Relaxed structures: I4/mcm Co2B(101) on Fm-3m Ag(111)

3 cells of Co2B(101) on 7 of Ag(111), with [010] along [1-21]; the film is strained by +3.8% and +1.8% in the plane and −3.0% along its normal. The learned potential PET-MAD placed the film on the substrate, for up to three pairs of terminations. DFT then relaxed up to 6 Å on each side of the interface, with the rest of the substrate held and the rest of the film rigid, and the same atoms of each slab alone.

The interface (35 Ag, 21 B and 42 Co atoms), relaxed in r2SCAN+rVV10:
98
Lattice="0 5.0002 0 -10.1041 -2.5001 0 0 0 34.56" pbc="T T F"
Ag -10.103 -0.834 6.674
Ag -7.216 -0.834 6.674
Ag -4.329 -0.834 6.674
Ag -8.659 1.666 6.674
Ag -5.773 1.666 6.674
Ag -2.886 1.666 6.674
Ag -1.442 4.166 6.674
Ag -8.659 -0.004 9.033
Ag -5.773 -0.004 9.033
Ag -2.886 -0.004 9.033
Ag -10.103 2.496 9.033
Ag -7.216 2.496 9.033
Ag -4.329 2.496 9.033
Ag -1.442 2.496 9.033
Ag -8.661 -1.667 11.383
Ag -7.217 0.833 11.383
Ag -4.33 0.833 11.383
Ag -1.443 0.833 11.383
Ag -5.774 3.333 11.383
Ag -2.887 3.334 11.383
Ag 0 3.334 11.383
Ag -4.327 -0.855 13.701
Ag -7.214 -0.822 13.707
Ag -8.65 1.672 13.711
Ag -2.898 1.706 13.736
Ag -1.433 4.149 13.69
Ag -10.095 -0.829 13.784
Ag -5.763 1.679 13.814
Ag -2.865 0.028 15.917
Ag -5.686 -0.123 16.017
Ag -0.058 4.902 16.039
Ag -8.559 0.067 16.105
Ag -1.444 2.455 16.144
Ag -7.315 2.586 16.077
Ag -4.399 2.373 16.398
Co -9.762 -1.143 18.103
Co -6.415 1.269 18.1
Co -2.98 3.802 18.11
B -4.486 0.363 18.311
B -7.859 2.923 18.375
B -1.089 2.909 18.389
Co -5.818 -1.271 18.496
Co -2.443 1.243 18.468
Co -9.153 1.282 18.491
Co -4.455 2.083 19.519
Co -1.078 4.618 19.543
Co -7.816 -0.395 19.559
B -9.163 -2.063 19.8
B -5.8 0.398 19.808
B -2.421 2.909 19.82
Co -3.842 -0.403 20.127
Co -7.208 2.105 20.146
Co -0.471 2.107 20.154
Co -5.894 -1.226 21.138
Co -9.263 1.289 21.142
Co -2.536 1.278 21.135
B -7.283 0.428 21.411
B -0.555 0.431 21.416
B -3.917 2.925 21.398
Co -8.652 -1.221 21.676
Co -5.277 1.281 21.664
Co -1.916 3.78 21.669
Co -3.972 -0.406 22.724
Co -7.34 2.094 22.724
Co -0.604 2.094 22.724
B -8.709 0.436 22.978
B -1.973 0.436 22.978
B -5.341 2.936 22.978
Co -6.71 -0.406 23.232
Co -10.078 2.094 23.232
Co -3.342 2.094 23.232
Co -8.778 -1.222 24.282
Co -5.41 1.278 24.282
Co -2.042 3.779 24.282
B -3.412 0.436 24.536
B -6.78 2.936 24.536
B -0.044 2.936 24.536
Co -8.149 1.278 24.79
Co -1.413 1.278 24.79
Co -4.781 3.779 24.79
Co -6.849 -0.406 25.839
Co -3.481 2.094 25.839
Co -0.113 4.594 25.839
B -4.851 0.436 26.093
B -8.219 2.936 26.093
B -1.483 2.936 26.093
Co -9.588 -0.406 26.347
Co -2.852 -0.406 26.347
Co -6.22 2.094 26.347
Co -8.288 1.278 27.396
Co -1.552 1.278 27.396
Co -4.92 3.779 27.396
B -9.658 -2.064 27.65
B -6.29 0.436 27.65
B -2.922 2.936 27.65
Co -7.659 -1.222 27.904
Co -4.291 1.278 27.904
Co -0.923 3.779 27.904

The strained slab of I4/mcm Co2B(101) alone (21 B and 42 Co atoms), relaxed in r2SCAN+rVV10:
63
Lattice="0 5.0002 0 -10.1041 -2.5001 0 0 0 23.04" pbc="T T F"
Co -9.764 -1.169 6.623
Co -6.396 1.331 6.623
Co -3.028 3.831 6.623
B -4.504 0.406 6.903
B -7.872 2.906 6.903
B -1.136 2.906 6.903
Co -5.806 -1.234 7.06
Co -9.174 1.267 7.06
Co -2.438 1.266 7.06
Co -7.821 -0.403 8.067
Co -4.453 2.097 8.067
Co -1.085 4.598 8.067
B -9.189 -2.069 8.358
B -5.821 0.431 8.358
B -2.453 2.931 8.358
Co -3.84 -0.393 8.684
Co -7.208 2.107 8.684
Co -0.472 2.107 8.684
Co -5.897 -1.224 9.686
Co -9.266 1.276 9.686
Co -2.53 1.276 9.686
B -7.28 0.426 9.938
B -0.544 0.426 9.938
B -3.912 2.926 9.938
Co -8.648 -1.219 10.209
Co -5.28 1.281 10.209
Co -1.912 3.782 10.209
Co -3.978 -0.406 11.266
Co -7.346 2.094 11.266
Co -0.61 2.094 11.266
B -8.715 0.436 11.52
B -1.979 0.436 11.52
B -5.347 2.937 11.52
Co -6.716 -0.406 11.774
Co -10.084 2.094 11.774
Co -3.348 2.094 11.774
Co -8.784 -1.221 12.823
Co -5.416 1.279 12.823
Co -2.048 3.779 12.823
B -3.418 0.436 13.077
B -6.786 2.937 13.077
B -0.05 2.937 13.077
Co -8.155 1.279 13.331
Co -1.419 1.279 13.331
Co -4.787 3.779 13.331
Co -6.855 -0.406 14.38
Co -3.487 2.094 14.38
Co -0.119 4.594 14.38
B -4.857 0.436 14.634
B -8.225 2.937 14.634
B -1.489 2.937 14.634
Co -9.594 -0.406 14.888
Co -2.858 -0.406 14.888
Co -6.226 2.094 14.888
Co -8.294 1.279 15.938
Co -1.558 1.279 15.938
Co -4.926 3.779 15.938
B -9.664 -2.064 16.192
B -6.295 0.436 16.192
B -2.927 2.937 16.192
Co -7.665 -1.221 16.446
Co -4.297 1.279 16.446
Co -0.929 3.779 16.446
